Orthorhombic LiBi3O4At2 from first principles

The starting structure is a guess, made by putting other elements into another crystal's structure, with its cell estimated from like compounds, by learned potentials and a fit to DFT's volumes.

HSE06: hybrid DFT (our DFT code), gave the structure
r2SCAN: meta-GGA DFT (our DFT code), relaxed for itself
PET-MAD-S 1.6+D3(BJ): machine-learned potential, relaxed for itself

Computing times, on virtual CPUs of a shared AMD EPYC server
Method | k-points | One run
HSE06 (our DFT code) | 5×5×5 | 1.9 min on 8 CPUs
HSE06 (VASP) | 3×3×3 | not given
r2SCAN (our DFT code) | 5×5×5 | 1.9 min on 1 CPU
r2SCAN+D3(BJ) (our DFT code) | 5×5×5 | 60 s on 1 CPU
HISS (our DFT code) | 3×3×3 | 1.7 min on 2 CPUs
PET-MAD-S 1.6+D3(BJ) | n/a | under 1 s on 1 CPU
One run is the wall time to compute the 10-atom cell from scratch, at fixed geometry with those k-points, plus any analysis of its bands, orbitals and charges, which differs between methods. Semilocal runs correct the energies, forces and stresses of HSE06 (VASP) and HISS (our DFT code) for a coarse k-mesh, and a single run's time leaves them out.

Spin-orbit coupling is left out of the properties listed below, though the crystal holds Bi. Spin-orbit coupling splits the 6p bands of At by 2 eV or more, so the gaps, masses and densities of states of a method without it are rough.

Band gap (eV): HSE06 gives 1.79, r2SCAN gives 1.45
Formation energy (eV/atom): HSE06 gives −1.230, r2SCAN gives −1.325
Volume per atom (Å³): HSE06 gives 21.81, r2SCAN gives 21.84, PET-MAD-S 1.6+D3(BJ) gives 21.39
Bulk modulus (GPa): PET-MAD-S 1.6+D3(BJ) gives 49
Harmonic-mean electron mass (m_e): r2SCAN gives 0.367
Harmonic-mean hole mass (m_e): r2SCAN gives 0.58

In HSE06 the gap is indirect.

At 0 K, PBEsol in our DFT code finds no imaginary vibration at the zone centre.

The crystal is orthorhombic (Amm2). Its primitive cell in POSCAR format:
LiBi3O4At2
1.0
5.6051 0 0
0 2.8053 6.9355
0 -2.8053 6.9355
Li O Bi At
1 4 3 2
Direct
0 0.0039 0.0039
0.745 0.7877 0.2987
0.255 0.2987 0.7877
0.255 0.7877 0.2987
0.745 0.2987 0.7877
0 0.6235 0.6235
0.5 0.4626 0.4626
0.5 0.1215 0.1215
0 0.2795 0.2795
0.5 0.7909 0.7909

Li has 4 O at 2.10 Å.